Relaxed structures: P63/mmc BN(0001) on Immm CsO(010)

6 cells of BN(0001) on 1 of CsO(010), with [1-100] along [100]; the film is strained by −0.3% and −1.2% in the plane and −0.1% along its normal. The learned potential PET-MAD placed the film on the substrate, for up to three pairs of terminations. DFT then relaxed up to 6 Å on each side of the interface, with the rest of the substrate held and the rest of the film rigid, and the same atoms of each slab alone.

The interface (36 B, 12 Cs, 36 N and 12 O atoms), relaxed in r2SCAN+rVV10:
96
Lattice="4.2807 0 0 0 7.4847 0 0 0 50.4" pbc="T T F"
O 4.278 0.007 6.882
Cs 2.135 1.794 7.427
Cs 2.141 5.698 7.419
O 4.28 7.48 8.385
O 2.139 3.741 9.914
Cs 0.001 1.9 10.695
Cs 4.277 5.59 10.694
O 2.14 3.742 11.425
O 0 0 13.111
Cs 2.14 1.863 13.864
Cs 2.14 5.622 13.864
O 0 0 14.617
O 2.14 3.742 16.302
Cs 0 1.88 17.056
Cs 0 5.605 17.056
O 2.14 3.742 17.809
O 0.016 7.413 19.569
Cs 2.159 1.788 20.259
Cs 2.159 5.57 20.28
O 0.018 7.438 21.067
O 2.182 3.642 22.666
Cs 0.052 1.818 23.518
Cs 0.054 5.429 23.545
O 2.209 3.622 24.156
N 2.726 1.045 26.914
B 4.155 1.048 26.941
N 0.584 2.292 26.944
B 2.015 2.299 26.931
N 0.583 4.787 26.946
B 2.015 4.779 26.929
N 2.725 6.034 26.918
B 4.155 6.031 26.945
N 0.586 7.282 26.918
B 2.018 7.281 26.923
N 2.726 3.539 26.998
B 4.15 3.54 26.958
B 2.762 1.048 30.24
N 4.192 1.047 30.238
B 0.622 2.295 30.242
N 2.052 2.295 30.244
B 2.762 3.542 30.242
N 4.192 3.542 30.245
B 0.622 4.789 30.242
N 2.052 4.79 30.244
B 2.762 6.037 30.24
N 4.192 6.037 30.238
B 0.622 7.285 30.238
N 2.051 7.285 30.237
N 2.738 1.045 33.483
B 4.168 1.045 33.484
N 0.597 2.292 33.483
B 2.027 2.293 33.484
N 2.738 3.54 33.483
B 4.168 3.54 33.484
N 0.597 4.787 33.483
B 2.027 4.787 33.484
N 2.738 6.035 33.483
B 4.168 6.035 33.484
N 0.597 7.282 33.483
B 2.027 7.282 33.484
B 2.736 1.046 36.717
N 4.166 1.046 36.717
B 0.596 2.293 36.717
N 2.026 2.293 36.717
B 2.736 3.541 36.717
N 4.166 3.541 36.717
B 0.596 4.788 36.717
N 2.026 4.788 36.717
B 2.736 6.036 36.717
N 4.166 6.036 36.717
B 0.596 7.283 36.717
N 2.026 7.283 36.717
N 2.732 1.029 40.051
B 4.162 1.029 40.053
N 0.592 2.277 40.051
B 2.022 2.277 40.053
N 2.732 3.524 40.051
B 4.162 3.524 40.053
N 0.592 4.772 40.051
B 2.022 4.771 40.053
N 2.732 6.019 40.051
B 4.162 6.019 40.053
N 0.592 7.267 40.051
B 2.022 7.266 40.053
B 2.748 1.042 43.378
N 4.178 1.042 43.377
B 0.608 2.29 43.378
N 2.038 2.29 43.377
B 2.748 3.537 43.378
N 4.178 3.537 43.377
B 0.608 4.785 43.378
N 2.038 4.785 43.377
B 2.748 6.032 43.378
N 4.178 6.032 43.377
B 0.608 7.279 43.378
N 2.038 7.28 43.377

The strained slab of P63/mmc BN(0001) alone (36 B and 36 N atoms), relaxed in r2SCAN+rVV10:
72
Lattice="4.2807 0 0 0 7.4847 0 0 0 30.24" pbc="T T F"
N 2.774 1.046 6.844
B 4.204 1.046 6.843
N 0.634 2.293 6.844
B 2.064 2.293 6.843
N 2.774 3.541 6.844
B 4.204 3.541 6.842
N 0.634 4.788 6.844
B 2.064 4.788 6.843
N 2.774 6.036 6.844
B 4.204 6.036 6.842
N 0.634 7.283 6.844
B 2.064 7.283 6.842
B 2.769 1.052 10.161
N 4.199 1.052 10.161
B 0.629 2.299 10.161
N 2.059 2.299 10.161
B 2.769 3.547 10.161
N 4.199 3.547 10.161
B 0.629 4.794 10.161
N 2.059 4.794 10.161
B 2.769 6.042 10.161
N 4.199 6.042 10.161
B 0.629 7.289 10.161
N 2.059 7.289 10.161
N 2.767 1.057 13.503
B 4.197 1.057 13.504
N 0.627 2.304 13.503
B 2.057 2.305 13.504
N 2.767 3.552 13.503
B 4.197 3.552 13.504
N 0.627 4.799 13.503
B 2.057 4.8 13.504
N 2.767 6.047 13.503
B 4.197 6.047 13.504
N 0.627 7.294 13.503
B 2.057 7.294 13.504
B 2.766 1.058 16.737
N 4.196 1.058 16.737
B 0.626 2.305 16.737
N 2.056 2.305 16.737
B 2.766 3.553 16.737
N 4.196 3.553 16.737
B 0.626 4.8 16.737
N 2.056 4.8 16.737
B 2.766 6.048 16.737
N 4.196 6.048 16.737
B 0.626 7.295 16.737
N 2.056 7.295 16.737
N 2.762 1.041 20.071
B 4.192 1.041 20.073
N 0.621 2.289 20.071
B 2.052 2.289 20.073
N 2.762 3.536 20.071
B 4.192 3.536 20.073
N 0.621 4.784 20.071
B 2.052 4.784 20.073
N 2.762 6.031 20.071
B 4.192 6.031 20.073
N 0.621 7.279 20.071
B 2.052 7.278 20.073
B 2.778 1.054 23.398
N 4.208 1.054 23.397
B 0.638 2.302 23.398
N 2.068 2.302 23.397
B 2.778 3.549 23.398
N 4.208 3.549 23.397
B 0.638 4.797 23.398
N 2.068 4.797 23.397
B 2.778 6.044 23.398
N 4.208 6.044 23.397
B 0.638 7.292 23.398
N 2.068 7.292 23.397
